Relaxed structures from a DFT study of a Si dangling bond (backed by three Si, a centre of the Pb family) near the interface of Si2N2O on Si(001)

They can include metastable forms and reference structures, such as a clean host or a free molecule. Learned potentials proposed many of the starting structures, and made any amorphous part.

A reaction's end (FH7N50O25Si161), relaxed in r2SCAN:
244
Lattice="11.5491 0 0 0 11.5491 0 -0.0578 0.2343 28.0609" pbc="T T T"
O 7.354 7.478 0.104
N 11.323 0.232 0.168
N 3.497 3.332 0.359
Si 9.489 3.912 0.719
Si 6.535 11.484 0.672
Si 1.378 0.333 0.891
Si 5.097 3.698 0.921
Si 5.89 7.63 0.866
Si 1.363 7.767 0.909
Si 9.697 0.098 0.983
Si 10.476 7.807 0.991
Si 2.071 4.022 1.139
Si 1.897 9.808 2.038
Si 5.814 1.809 2.104
Si 9.621 5.869 2.079
Si 5.961 9.643 2.098
Si 9.524 2.062 2.249
Si 5.584 5.708 2.185
Si 9.756 9.674 2.25
Si 1.67 2.085 2.411
Si 1.921 5.979 2.365
Si 7.643 5.812 3.446
Si 3.897 9.756 3.377
Si 3.806 1.915 3.483
Si 7.623 1.988 3.589
Si 11.472 5.774 3.598
Si 7.785 9.617 3.568
Si 0.092 9.747 3.615
Si 11.358 2.04 3.741
Si 3.825 5.927 3.69
Si 3.829 0.044 4.883
Si 3.833 3.879 4.867
Si 7.671 3.936 4.895
Si 7.682 7.702 4.912
Si 11.534 7.764 4.916
Si 3.866 7.895 4.914
Si 7.698 11.58 4.909
Si 11.512 0.074 5.012
Si 11.476 3.945 5.047
Si 5.743 3.935 6.248
Si 1.927 0.069 6.296
Si 5.758 0.059 6.255
Si 1.928 3.892 6.269
Si 9.542 3.933 6.336
Si 9.604 7.747 6.296
Si 1.925 7.783 6.271
Si 5.769 7.8 6.299
Si 9.578 11.593 6.333
Si 5.763 2.008 7.609
Si 1.941 5.824 7.61
Si 5.736 5.839 7.637
Si 1.924 1.995 7.651
Si 9.582 1.993 7.665
Si 9.588 5.837 7.689
Si 1.901 9.695 7.657
Si 5.764 9.722 7.663
Si 9.578 9.674 7.683
Si -0.018 1.998 8.995
Si 3.849 2.02 8.994
Si 7.659 2.004 9.014
Si 0.013 5.797 8.98
Si 3.824 5.814 9.013
Si 7.652 5.831 9.027
Si -0.018 9.688 9.02
Si 3.833 9.71 9.021
Si 7.66 9.718 9.054
Si 0.007 7.718 10.321
Si 3.831 7.748 10.334
Si -0.015 0.091 10.363
Si 3.84 0.123 10.366
Si 7.663 0.116 10.407
Si -0.002 3.896 10.397
Si 3.822 3.902 10.419
Si 7.665 3.9 10.413
Si 7.648 7.761 10.358
Si 9.617 7.723 11.637
Si 9.617 0.102 11.727
Si 1.915 0.161 11.722
Si 5.728 7.715 11.711
Si 1.921 7.758 11.693
Si 5.731 0.123 11.773
Si 1.897 3.896 11.816
Si 5.74 3.877 11.795
Si 9.616 3.889 11.764
Si 9.627 9.651 12.946
Si 1.906 9.74 12.955
Si 5.695 9.669 12.982
Si 5.764 5.806 13.126
Si 1.931 5.872 13.113
Si 9.58 5.854 13.062
Si 9.66 1.978 13.179
Si 1.895 1.993 13.261
Si 5.726 2.005 13.258
Si 7.666 9.527 14.197
Si 3.775 9.7 14.338
Si 0 9.828 14.282
Si 11.501 6.002 14.386
Si 7.74 1.927 14.532
Si 3.861 5.805 14.506
Si 7.697 5.757 14.492
Si -0.028 2.034 14.69
Si 3.794 1.986 14.708
Si 7.659 11.349 15.584
Si 7.596 7.741 15.734
Si 3.779 7.807 15.719
Si -0.02 8.001 15.67
Si 0.034 4.192 15.834
Si 7.843 3.859 15.935
Si 3.8 11.443 15.91
Si 11.436 11.493 15.948
Si 3.821 4.01 16.078
Si 9.553 8.207 16.906
Si 5.849 10.693 16.898
Si 1.858 7.874 17.083
Si 5.649 8.179 17.065
Si 5.898 3.67 17.23
Si 9.356 11.103 17.164
Si 9.798 4.41 17.339
Si 1.827 4.655 17.328
Si 1.829 11.111 17.257
O 9.243 0.986 17.987
N 1.694 6.312 18.029
N 1.908 9.451 17.981
N 9.101 9.574 18.052
N 6.069 2.197 18.27
F 10.313 3.289 18.413
O 5.315 7.272 18.435
O 1.556 3.523 18.496
Si 9.771 6.577 18.478
N 1.935 0.667 18.601
N 6.296 4.697 18.626
Si 6.158 0.499 18.729
N 8.259 7.147 19.098
Si 1.732 2.212 19.42
Si 5.494 5.981 19.427
Si 8.852 1.476 19.472
Si 6.625 3.267 19.513
Si 8.298 8.844 19.482
N 11.023 7.055 19.645
N 4.857 11.21 19.601
Si 3.318 0.345 19.712
Si 1.117 6.562 19.684
Si 1.656 9.46 19.685
N 7.498 0.489 19.875
H 7.913 6.667 19.924
O 6.815 9.386 19.929
N 3.372 2.048 19.979
N 8.223 3.026 19.967
N 4.099 5.142 20.002
O 0.076 9.663 20.027
N 2.106 7.916 20.341
O 10.116 1.167 20.439
N 2.518 10.633 20.606
Si 4.108 3.415 20.67
Si 10.847 8.41 20.724
Si 5.511 10.012 20.748
N 1.329 5.32 20.787
O 6.267 6.476 20.834
N 0.804 2.492 20.932
O 5.7 3.131 20.856
N 9.226 8.789 20.946
Si 2.99 5.476 21.249
N 4.726 8.591 21.435
Si 7.493 0.342 21.587
Si 10.84 2.07 21.579
Si 8.427 3.272 21.681
O 10.04 3.499 21.778
Si 1.329 3.905 21.784
Si 3.074 8.133 21.811
N 3.045 3.881 21.88
N 6.026 11.138 21.986
H 7.69 4.444 22.132
Si 5.905 7.453 22.11
O -0.023 8.203 22.189
Si 2.417 10.782 22.28
N 8.711 10.982 22.337
N 8.034 1.776 22.487
N 3.047 6.585 22.523
Si 8.681 9.299 22.485
N 7.162 8.484 22.747
O 3.609 11.732 22.722
O 1.068 11.423 22.842
N 2.59 9.263 22.99
Si 5.13 0.325 23.217
N 10.748 1.428 23.207
Si 9.133 0.722 23.406
N 5.165 2.037 23.384
H 6.043 2.538 23.414
N 0.797 4.261 23.437
N 5.375 6.389 23.468
H 6.771 8.838 23.622
Si 11.096 8.079 23.749
Si 0.805 1.088 23.886
O 7.939 6.068 23.865
N 10.527 6.502 23.936
N 9.73 9.13 23.918
N 2.194 2.124 23.959
Si 3.769 5.976 23.995
Si 3.869 2.607 24.3
N 3.489 4.315 24.443
Si 11.31 5.104 24.424
Si 6.52 5.97 24.614
Si 2.192 9.366 24.646
Si 1.883 3.677 24.668
Si 9.203 5.947 24.821
N 0.875 8.223 24.849
N 5.401 11.354 24.814
N 8.516 11.571 24.904
N 9.864 4.356 25.015
H 1.781 10.703 24.952
H 5.213 10.407 25.118
O 6.545 4.467 25.225
Si 9.2 10.039 25.282
O 0.555 0.718 25.449
N 3.204 6.787 25.413
O 3.453 9.3 25.74
O 6.428 7.111 25.781
N 0.662 5.538 25.875
Si 1.506 6.987 25.877
N 4.12 2.074 25.969
Si 5.409 0.97 26.07
N 6.853 1.954 26.145
O 8.07 9.195 26.109
O 8.913 6.689 26.24
N 9.785 1.743 26.326
N 1.625 3.243 26.336
O 10.406 10.493 26.286
Si 8.25 0.982 26.368
Si 9.753 3.438 26.445
Si 10.97 0.482 26.543
Si 6.867 3.622 26.598
Si 7.695 7.707 26.605
Si 3.547 7.947 26.653
Si 2.935 2.434 27.144
Si 0.79 4.423 27.257
N 8.361 3.885 27.366
N 1.985 7.675 27.394
O 5.44 11.652 27.459
O 5.773 4.237 27.577
H 10.017 8.184 27.64
N 10.78 3.986 27.695
O 4.712 8.026 27.735
O 2.401 1.013 27.786
N 8.136 0.286 28.004

A reaction's end (FH9N50O25Si161), relaxed in HSE06:
246
Lattice="11.5491 0 0 0 11.5491 0 -0.0578 0.2343 28.0609" pbc="T T T"
O 7.347 7.48 0.101
N 11.328 0.222 0.171
N 3.509 3.326 0.372
Si 9.506 3.907 0.726
Si 6.546 11.494 0.677
Si 1.38 0.33 0.896
Si 5.104 3.692 0.94
Si 5.885 7.632 0.86
Si 1.361 7.761 0.905
Si 9.705 0.099 0.983
Si 10.475 7.805 1.008
Si 2.083 4.017 1.145
Si 1.89 9.803 2.04
Si 5.818 1.808 2.122
Si 9.621 5.866 2.087
Si 5.959 9.648 2.094
Si 5.582 5.713 2.189
Si 9.529 2.061 2.253
Si 9.754 9.678 2.255
Si 1.671 2.083 2.414
Si 1.919 5.979 2.365
Si 7.64 5.815 3.448
Si 3.893 9.76 3.373
Si 3.805 1.916 3.486
Si 7.629 1.992 3.598
Si 11.471 5.776 3.598
Si 7.781 9.62 3.568
Si 0.088 9.748 3.617
Si 11.358 2.046 3.744
Si 3.822 5.932 3.691
Si 3.821 0.045 4.882
Si 3.827 3.882 4.865
Si 7.667 3.942 4.899
Si 7.676 7.706 4.911
Si 11.525 7.766 4.913
Si 3.859 7.902 4.911
Si 7.693 11.582 4.91
Si 11.504 0.078 5.008
Si 11.47 3.95 5.05
Si 5.735 3.941 6.246
Si 1.916 0.077 6.287
Si 5.75 0.064 6.251
Si 1.922 3.899 6.266
Si 9.535 3.941 6.338
Si 1.915 7.79 6.265
Si 5.76 7.806 6.295
Si 9.596 7.753 6.294
Si 9.571 11.598 6.332
Si 1.91 2.001 7.644
Si 5.75 2.013 7.604
Si 1.929 5.832 7.604
Si 5.724 5.846 7.632
Si 1.882 9.706 7.641
Si 9.57 1.999 7.663
Si 9.577 5.846 7.689
Si 5.751 9.729 7.657
Si 9.566 9.679 7.68
Si 3.833 2.028 8.983
Si 7.644 2.011 9.009
Si 11.52 2.006 8.99
Si 0.002 5.807 8.977
Si 3.809 5.825 9.006
Si 7.637 5.84 9.023
Si 3.809 9.726 9
Si 7.646 9.726 9.048
Si 11.519 9.697 9.013
Si -0.006 7.73 10.314
Si 3.8 7.772 10.31
Si 3.818 0.13 10.351
Si 7.646 0.122 10.402
Si 11.519 0.099 10.356
Si -0.018 3.905 10.392
Si 3.798 3.909 10.403
Si 7.645 3.908 10.406
Si 7.628 7.772 10.353
Si 9.602 7.739 11.625
Si 9.602 0.111 11.719
Si 1.9 0.169 11.715
Si 1.904 7.766 11.688
Si 5.688 7.753 11.682
Si 5.705 0.132 11.756
Si 1.88 3.903 11.81
Si 5.71 3.89 11.776
Si 9.598 3.9 11.754
Si 1.899 9.748 12.947
Si 9.617 9.663 12.942
Si 9.556 5.871 13.043
Si 5.683 9.69 12.983
Si 5.689 5.846 13.069
Si 1.901 5.877 13.109
Si 5.692 2.011 13.23
Si 9.639 1.987 13.167
Si 1.871 1.999 13.255
Si 7.66 9.569 14.2
Si 3.762 9.7 14.338
Si -0.005 9.828 14.274
Si 7.613 5.831 14.39
Si 11.475 5.994 14.383
Si 7.7 1.951 14.493
Si 3.825 5.805 14.511
Si 3.772 1.981 14.7
Si 11.498 2.039 14.683
Si 7.653 11.392 15.594
Si 3.762 7.808 15.723
Si 7.584 7.767 15.712
Si -0.032 8 15.662
Si 7.727 3.95 15.779
Si 11.506 4.187 15.842
Si 3.791 11.441 15.911
Si 11.433 11.492 15.938
Si 3.793 3.992 16.087
Si 9.542 8.232 16.896
Si 5.845 10.694 16.895
Si 1.839 7.864 17.086
Si 5.647 8.178 17.052
Si 5.896 3.669 17.225
Si 9.593 4.473 17.175
Si 9.365 11.121 17.168
Si 1.78 4.643 17.309
Si 1.824 11.1 17.262
H 9.647 3.236 17.95
O 9.322 0.978 18.042
N 1.683 6.292 18.029
N 1.897 9.445 17.985
N 9.096 9.592 18.038
N 6.12 2.195 18.253
Si 9.76 6.588 18.437
O 5.335 7.254 18.413
O 1.434 3.493 18.515
N 1.949 0.655 18.613
N 6.328 4.685 18.618
Si 6.179 0.498 18.728
N 8.264 7.163 19.089
H 0.098 3.995 19.185
Si 5.522 5.973 19.413
Si 8.869 1.456 19.512
Si 1.745 2.179 19.452
Si 6.67 3.259 19.504
F 10.83 4.32 19.538
Si 8.307 8.855 19.471
N 11.032 7.084 19.604
N 4.88 11.218 19.605
Si 3.34 0.338 19.71
Si 1.116 6.566 19.688
Si 1.665 9.459 19.692
N 7.51 0.48 19.886
H 7.921 6.681 19.912
O 6.826 9.393 19.926
N 3.389 2.054 19.959
N 8.26 3.01 19.995
N 4.129 5.129 19.988
O 0.098 9.678 20.057
N 2.117 7.913 20.338
O 10.141 1.181 20.474
N 2.549 10.626 20.609
Si 4.139 3.417 20.657
Si 10.853 8.411 20.708
O 5.725 3.113 20.833
N 1.376 5.323 20.791
O 6.275 6.473 20.824
Si 5.529 10.014 20.752
N 9.237 8.802 20.931
N 0.828 2.484 20.968
Si 3.028 5.478 21.239
N 4.742 8.592 21.431
Si 7.501 0.331 21.602
Si 10.854 2.07 21.63
Si 8.434 3.248 21.712
Si 1.369 3.908 21.803
Si 3.092 8.134 21.802
O 10.033 3.469 21.884
N 3.085 3.883 21.877
N 6.034 11.132 21.997
H 7.678 4.414 22.148
Si 5.916 7.446 22.104
O -0.036 8.168 22.178
Si 2.437 10.778 22.284
N 8.719 10.97 22.347
N 8.037 1.752 22.509
N 3.088 6.587 22.51
Si 8.694 9.288 22.477
N 7.179 8.467 22.738
O 3.625 11.725 22.735
O 1.097 11.434 22.843
N 2.595 9.254 22.983
Si 5.143 0.324 23.23
N 10.764 1.396 23.237
Si 9.145 0.704 23.419
N 5.175 2.034 23.396
H 6.053 2.531 23.429
N 0.819 4.265 23.442
N 5.395 6.386 23.47
H 6.799 8.803 23.622
Si 11.098 8.062 23.74
Si 0.827 1.08 23.905
O 7.955 6.048 23.876
N 9.739 9.12 23.912
N 2.203 2.134 23.969
Si 3.788 5.975 23.991
N 10.533 6.49 23.957
Si 3.876 2.607 24.308
N 3.502 4.318 24.446
Si 11.321 5.093 24.429
Si 6.536 5.971 24.622
Si 2.189 9.345 24.637
Si 1.897 3.689 24.686
Si 9.213 5.931 24.84
N 0.881 8.199 24.835
N 5.413 11.356 24.826
H 1.754 10.675 24.94
N 8.53 11.561 24.915
N 9.884 4.348 25.032
H 5.201 10.418 25.135
O 6.555 4.481 25.255
Si 9.217 10.03 25.281
N 3.212 6.793 25.404
O 0.584 0.707 25.467
O 3.445 9.3 25.737
O 6.444 7.125 25.771
N 0.694 5.513 25.869
Si 1.518 6.975 25.868
N 4.132 2.078 25.977
Si 5.425 0.981 26.073
N 6.873 1.955 26.146
O 8.1 9.183 26.115
N 9.801 1.732 26.328
N 1.642 3.234 26.347
O 8.913 6.673 26.254
O 10.425 10.486 26.278
Si 8.264 0.977 26.375
Si 10.983 0.471 26.545
Si 9.772 3.426 26.457
Si 6.887 3.619 26.613
Si 7.706 7.704 26.608
Si 3.544 7.949 26.649
Si 2.948 2.429 27.156
Si 0.806 4.412 27.263
N 8.383 3.873 27.376
N 1.983 7.667 27.387
O 5.454 11.672 27.466
O 5.802 4.216 27.608
N 10.797 3.979 27.705
O 4.706 8.021 27.732
H 10.01 8.175 27.658
O 2.41 1.013 27.803
N 8.145 0.29 28.01

A reaction's end (FH9N50O25Si161), relaxed in HSE06:
246
Lattice="11.5491 0 0 0 11.5491 0 -0.0578 0.2343 28.0609" pbc="T T T"
O 7.339 7.492 0.096
N 11.325 0.229 0.163
N 3.502 3.324 0.369
Si 9.502 3.912 0.728
Si 6.544 11.499 0.677
Si 1.376 0.331 0.89
Si 5.096 3.692 0.939
Si 5.879 7.635 0.861
Si 1.358 7.76 0.909
Si 9.703 0.103 0.977
Si 10.473 7.806 1.012
Si 2.077 4.016 1.141
Si 1.891 9.804 2.038
Si 5.819 1.81 2.124
Si 9.623 5.867 2.093
Si 5.96 9.651 2.095
Si 5.582 5.713 2.189
Si 9.532 2.061 2.253
Si 9.757 9.682 2.255
Si 1.673 2.081 2.411
Si 1.921 5.977 2.366
Si 7.641 5.814 3.45
Si 3.895 9.76 3.375
Si 3.807 1.913 3.487
Si 7.633 1.992 3.598
Si 11.476 5.774 3.602
Si 7.784 9.62 3.568
Si 0.093 9.748 3.618
Si 11.363 2.04 3.745
Si 3.825 5.93 3.692
Si 3.829 0.043 4.887
Si 3.835 3.88 4.866
Si 7.675 3.94 4.9
Si 7.683 7.705 4.911
Si 11.535 7.765 4.916
Si 3.866 7.9 4.913
Si 7.701 11.581 4.912
Si 11.516 0.074 5.014
Si 11.48 3.946 5.05
Si 5.744 3.937 6.247
Si 1.929 0.071 6.298
Si 5.759 0.06 6.255
Si 1.932 3.894 6.269
Si 9.545 3.937 6.337
Si 9.605 7.75 6.295
Si 1.925 7.787 6.27
Si 5.769 7.803 6.296
Si 9.581 11.595 6.334
Si 5.764 2.01 7.607
Si 1.943 5.827 7.607
Si 5.738 5.842 7.633
Si 1.926 1.998 7.651
Si 9.584 1.996 7.664
Si 9.59 5.841 7.688
Si 1.902 9.697 7.657
Si 5.766 9.722 7.662
Si 9.58 9.675 7.682
Si -0.016 2.002 8.993
Si 3.851 2.025 8.992
Si 7.661 2.007 9.011
Si 0.015 5.801 8.978
Si 3.826 5.818 9.009
Si 7.653 5.833 9.023
Si -0.017 9.69 9.019
Si 3.834 9.713 9.018
Si 7.663 9.72 9.051
Si 0.01 7.72 10.319
Si 3.831 7.751 10.329
Si -0.014 0.094 10.359
Si 3.843 0.127 10.359
Si 7.664 0.118 10.402
Si 0 3.901 10.394
Si 3.823 3.908 10.414
Si 7.667 3.903 10.409
Si 7.652 7.762 10.354
Si 9.62 7.723 11.635
Si 9.617 0.103 11.721
Si 1.919 0.163 11.713
Si 5.729 7.723 11.701
Si 1.922 7.759 11.69
Si 5.732 0.131 11.766
Si 1.899 3.901 11.811
Si 5.741 3.885 11.788
Si 9.618 3.894 11.76
Si 1.911 9.743 12.946
Si 9.63 9.652 12.94
Si 5.696 9.675 12.971
Si 5.765 5.818 13.114
Si 1.93 5.875 13.113
Si 9.585 5.856 13.064
Si 1.898 1.994 13.248
Si 5.726 2.013 13.249
Si 9.659 1.98 13.168
Si 7.666 9.538 14.185
Si 3.78 9.697 14.328
Si 0.005 9.829 14.271
Si 11.503 5.998 14.397
Si 7.738 1.943 14.522
Si 3.866 5.811 14.497
Si 7.692 5.775 14.482
Si -0.025 2.026 14.67
Si 3.794 1.985 14.7
Si 7.652 11.362 15.568
Si 3.78 7.809 15.714
Si 7.595 7.761 15.726
Si -0.016 8.011 15.667
Si 0.036 4.181 15.844
Si 7.827 3.88 15.922
Si 3.809 11.436 15.898
Si 11.445 11.487 15.941
Si 3.826 4.013 16.061
Si 9.549 8.266 16.892
Si 5.853 10.691 16.893
Si 1.859 7.873 17.083
Si 5.651 8.178 17.06
Si 5.894 3.662 17.237
Si 9.34 11.134 17.152
Si 9.769 4.49 17.303
Si 1.845 4.659 17.331
Si 1.856 11.096 17.258
H 0.167 1.956 17.556
O 9.19 1.014 17.985
H 11.287 1.573 18.023
N 1.698 6.314 18.024
N 1.92 9.443 17.985
N 9.094 9.615 18.045
N 6.058 2.193 18.279
Si 9.774 6.638 18.444
O 5.32 7.259 18.42
O 1.639 3.536 18.515
F 10.194 3.482 18.499
N 2.005 0.653 18.597
N 6.284 4.686 18.63
Si 6.156 0.492 18.733
N 8.262 7.182 19.075
Si 1.756 2.202 19.419
Si 5.486 5.976 19.425
Si 8.819 1.48 19.485
Si 6.602 3.262 19.527
Si 8.303 8.871 19.474
N 11.028 7.071 19.622
N 4.871 11.196 19.603
Si 3.339 0.334 19.727
Si 1.116 6.564 19.677
Si 1.672 9.455 19.69
N 7.485 0.48 19.886
H 7.904 6.691 19.888
O 6.821 9.393 19.936
N 3.377 2.031 20.017
N 8.19 3.013 19.993
N 4.093 5.14 20.007
O 0.097 9.665 20.036
N 2.112 7.909 20.341
O 10.104 1.174 20.421
N 2.539 10.621 20.618
Si 4.097 3.418 20.68
Si 10.854 8.414 20.716
N 1.321 5.327 20.786
O 6.265 6.476 20.823
Si 5.52 10.012 20.759
N 0.796 2.495 20.914
O 5.685 3.141 20.871
N 9.237 8.807 20.933
Si 2.979 5.482 21.246
N 4.731 8.591 21.439
Si 7.487 0.339 21.599
Si 10.833 2.068 21.566
Si 8.417 3.263 21.694
O 10.03 3.49 21.774
Si 1.317 3.905 21.777
Si 3.08 8.134 21.809
N 3.03 3.89 21.881
N 6.021 11.137 22.001
Si 5.907 7.447 22.104
H 7.689 4.433 22.16
O -0.037 8.181 22.184
Si 2.422 10.774 22.291
N 8.706 10.979 22.342
N 8.033 1.766 22.496
N 3.058 6.587 22.518
Si 8.685 9.296 22.476
N 7.171 8.473 22.734
O 1.076 11.432 22.835
O 3.61 11.711 22.762
N 2.58 9.252 22.991
Si 5.132 0.322 23.238
N 10.749 1.421 23.191
Si 9.138 0.718 23.404
N 5.159 2.032 23.397
H 6.032 2.538 23.412
N 0.786 4.256 23.432
N 5.379 6.39 23.469
H 6.789 8.812 23.616
Si 11.089 8.071 23.745
Si 0.805 1.093 23.877
O 7.94 6.061 23.875
N 9.731 9.131 23.91
N 2.188 2.135 23.96
Si 3.771 5.976 23.99
N 10.52 6.499 23.953
Si 3.858 2.607 24.304
N 3.483 4.319 24.44
Si 11.304 5.098 24.424
Si 6.521 5.981 24.622
Si 2.178 9.351 24.645
Si 1.877 3.689 24.67
Si 9.198 5.944 24.837
N 0.867 8.206 24.845
N 5.416 11.359 24.834
H 1.743 10.684 24.941
N 8.53 11.579 24.907
N 9.864 4.359 25.029
H 5.202 10.423 25.146
O 6.546 4.492 25.259
Si 9.208 10.044 25.276
O 0.549 0.718 25.436
N 3.203 6.795 25.405
O 3.431 9.303 25.747
O 6.43 7.139 25.768
N 0.685 5.513 25.86
Si 1.507 6.977 25.869
N 4.12 2.08 25.971
Si 5.418 0.988 26.074
N 6.864 1.965 26.147
O 8.086 9.199 26.108
O 8.901 6.689 26.25
N 9.791 1.746 26.331
N 1.632 3.235 26.338
O 10.411 10.495 26.282
Si 8.257 0.988 26.371
Si 10.972 0.482 26.537
Si 9.759 3.439 26.457
Si 6.879 3.628 26.614
Si 7.694 7.719 26.603
Si 3.534 7.948 26.652
Si 2.937 2.432 27.148
Si 0.799 4.414 27.256
N 8.373 3.884 27.381
N 1.974 7.662 27.39
O 5.446 11.684 27.471
O 5.79 4.221 27.608
N 10.789 3.991 27.701
O 4.694 8.021 27.738
H 10.007 8.173 27.662
O 2.401 1.014 27.792
N 8.141 0.296 28.006

A reaction's end (FH7N50O25Si161), relaxed in HSE06:
244
Lattice="11.5491 0 0 0 11.5491 0 -0.0578 0.2343 28.0609" pbc="T T T"
O 7.34 7.49 0.095
N 11.325 0.228 0.164
N 3.503 3.324 0.369
Si 9.503 3.911 0.728
Si 6.544 11.498 0.674
Si 1.377 0.331 0.891
Si 5.098 3.692 0.94
Si 5.88 7.634 0.86
Si 1.359 7.76 0.91
Si 9.703 0.102 0.978
Si 10.474 7.804 1.012
Si 2.079 4.016 1.142
Si 1.891 9.804 2.039
Si 5.818 1.808 2.123
Si 9.623 5.866 2.094
Si 5.96 9.65 2.094
Si 5.582 5.713 2.19
Si 9.532 2.06 2.253
Si 9.756 9.681 2.255
Si 1.673 2.081 2.413
Si 1.922 5.976 2.367
Si 3.895 9.759 3.375
Si 3.807 1.913 3.488
Si 7.641 5.813 3.451
Si 7.632 1.99 3.598
Si 11.476 5.773 3.603
Si 7.783 9.619 3.568
Si 0.092 9.747 3.619
Si 11.363 2.04 3.747
Si 3.825 5.93 3.694
Si 3.827 0.042 4.888
Si 3.834 3.879 4.868
Si 7.673 3.938 4.902
Si 7.682 7.704 4.913
Si 11.533 7.764 4.918
Si 3.865 7.899 4.915
Si 7.699 11.579 4.912
Si 11.514 0.073 5.016
Si 11.479 3.945 5.053
Si 1.927 0.069 6.3
Si 5.758 0.06 6.256
Si 1.931 3.892 6.272
Si 5.743 3.935 6.25
Si 9.543 3.936 6.34
Si 9.604 7.748 6.297
Si 1.924 7.785 6.272
Si 5.768 7.802 6.299
Si 9.579 11.593 6.336
Si 5.762 2.008 7.61
Si 1.941 5.825 7.61
Si 5.736 5.84 7.636
Si 1.924 1.996 7.653
Si 9.582 1.994 7.666
Si 9.588 5.84 7.691
Si 1.901 9.696 7.659
Si 5.764 9.723 7.663
Si 9.578 9.674 7.685
Si -0.018 1.999 8.996
Si 3.849 2.022 8.995
Si 7.658 2.005 9.014
Si 0.013 5.798 8.98
Si 3.824 5.815 9.013
Si 7.65 5.832 9.027
Si -0.019 9.688 9.021
Si 3.833 9.712 9.021
Si 7.66 9.72 9.054
Si 0.008 7.719 10.32
Si 3.83 7.751 10.331
Si -0.016 0.092 10.362
Si 3.839 0.124 10.365
Si 7.661 0.117 10.407
Si -0.003 3.898 10.397
Si 3.82 3.903 10.418
Si 7.664 3.901 10.413
Si 7.647 7.763 10.358
Si 9.617 7.725 11.635
Si 9.616 0.103 11.726
Si 1.915 0.162 11.72
Si 5.726 7.719 11.709
Si 1.921 7.759 11.69
Si 5.729 0.126 11.771
Si 1.896 3.897 11.815
Si 5.738 3.878 11.794
Si 9.615 3.89 11.763
Si 9.628 9.652 12.945
Si 1.906 9.741 12.952
Si 5.693 9.672 12.981
Si 5.76 5.811 13.12
Si 1.93 5.874 13.11
Si 9.579 5.856 13.059
Si 9.659 1.979 13.177
Si 1.893 1.992 13.258
Si 5.723 2.006 13.255
Si 7.665 9.531 14.192
Si 3.773 9.698 14.337
Si 0 9.83 14.279
Si 11.5 6.006 14.381
Si 7.737 1.93 14.528
Si 3.859 5.806 14.503
Si 7.692 5.764 14.483
Si -0.029 2.033 14.687
Si 3.791 1.983 14.706
Si 7.654 11.351 15.581
Si 7.593 7.748 15.727
Si 3.774 7.806 15.719
Si -0.022 8.004 15.669
Si 0.034 4.195 15.825
Si 7.833 3.867 15.924
Si 3.796 11.438 15.91
Si 11.435 11.49 15.948
Si 3.818 4.008 16.07
Si 9.547 8.218 16.903
Si 5.846 10.686 16.896
Si 1.853 7.871 17.085
Si 5.649 8.175 17.059
Si 5.895 3.662 17.231
Si 9.351 11.103 17.16
Si 9.787 4.428 17.314
Si 1.824 4.651 17.325
Si 1.829 11.104 17.263
O 9.24 0.976 17.993
N 1.69 6.308 18.026
N 1.905 9.447 17.983
N 9.099 9.578 18.045
N 6.068 2.191 18.266
F 10.28 3.306 18.387
O 5.322 7.257 18.42
O 1.559 3.509 18.483
Si 9.771 6.589 18.469
N 1.942 0.659 18.607
N 6.291 4.685 18.625
Si 6.157 0.495 18.729
N 8.262 7.156 19.092
Si 1.734 2.209 19.421
Si 5.492 5.973 19.422
Si 8.847 1.472 19.474
Si 6.62 3.257 19.513
Si 8.301 8.851 19.476
N 11.024 7.053 19.637
N 4.859 11.209 19.6
Si 3.319 0.341 19.715
Si 1.118 6.558 19.68
Si 1.661 9.454 19.689
N 7.492 0.489 19.877
H 7.904 6.676 19.911
O 6.82 9.393 19.928
N 3.369 2.043 19.982
N 8.218 3.018 19.966
N 4.098 5.134 19.998
O 0.087 9.655 20.036
N 2.109 7.908 20.339
O 10.111 1.168 20.438
N 2.53 10.623 20.611
Si 4.106 3.414 20.666
Si 10.848 8.403 20.72
N 1.334 5.317 20.783
O 6.259 6.474 20.825
Si 5.517 10.016 20.75
N 0.801 2.494 20.927
O 5.695 3.126 20.852
N 9.231 8.796 20.937
Si 2.99 5.476 21.243
N 4.73 8.595 21.433
Si 7.492 0.342 21.588
Si 10.838 2.069 21.575
Si 8.426 3.263 21.675
O 10.036 3.494 21.774
Si 1.331 3.902 21.784
Si 3.079 8.134 21.804
N 3.046 3.883 21.878
N 6.025 11.141 21.99
H 7.69 4.434 22.129
Si 5.904 7.45 22.104
O -0.036 8.181 22.187
Si 2.422 10.776 22.286
N 8.706 10.979 22.339
N 8.037 1.77 22.485
N 3.064 6.585 22.512
Si 8.682 9.297 22.477
N 7.166 8.476 22.736
O 3.613 11.717 22.744
O 1.079 11.434 22.837
N 2.581 9.253 22.987
Si 5.134 0.325 23.227
N 10.75 1.423 23.199
Si 9.138 0.72 23.401
N 5.162 2.035 23.392
H 6.036 2.539 23.409
N 0.794 4.26 23.434
N 5.38 6.391 23.469
H 6.78 8.82 23.614
Si 11.088 8.071 23.747
Si 0.807 1.094 23.881
O 7.942 6.057 23.871
N 9.729 9.13 23.911
N 2.191 2.136 23.96
Si 3.772 5.977 23.989
N 10.522 6.499 23.954
Si 3.862 2.609 24.302
N 3.487 4.32 24.44
Si 11.308 5.099 24.425
Si 6.523 5.982 24.62
Si 2.179 9.351 24.642
Si 1.881 3.69 24.674
Si 9.2 5.942 24.835
N 0.868 8.208 24.845
N 5.412 11.361 24.824
H 1.747 10.685 24.939
N 8.529 11.581 24.904
N 9.867 4.358 25.029
H 5.2 10.424 25.135
O 6.546 4.494 25.259
Si 9.206 10.046 25.275
O 0.555 0.717 25.441
N 3.202 6.796 25.403
O 3.434 9.303 25.743
O 6.432 7.141 25.765
N 0.685 5.516 25.864
Si 1.508 6.978 25.869
N 4.122 2.081 25.969
Si 5.42 0.988 26.069
N 6.866 1.966 26.145
O 8.086 9.2 26.11
O 8.902 6.689 26.247
N 9.793 1.746 26.331
N 1.634 3.237 26.34
O 10.411 10.497 26.279
Si 8.258 0.989 26.37
Si 10.973 0.482 26.538
Si 9.761 3.439 26.456
Si 6.879 3.628 26.614
Si 7.695 7.72 26.602
Si 3.535 7.949 26.651
Si 2.94 2.432 27.149
Si 0.801 4.415 27.258
N 8.375 3.884 27.38
N 1.976 7.664 27.391
O 5.45 11.681 27.464
O 5.792 4.221 27.609
N 10.79 3.99 27.702
O 4.697 8.02 27.736
H 10.009 8.171 27.662
O 2.403 1.014 27.793
N 8.141 0.296 28.005
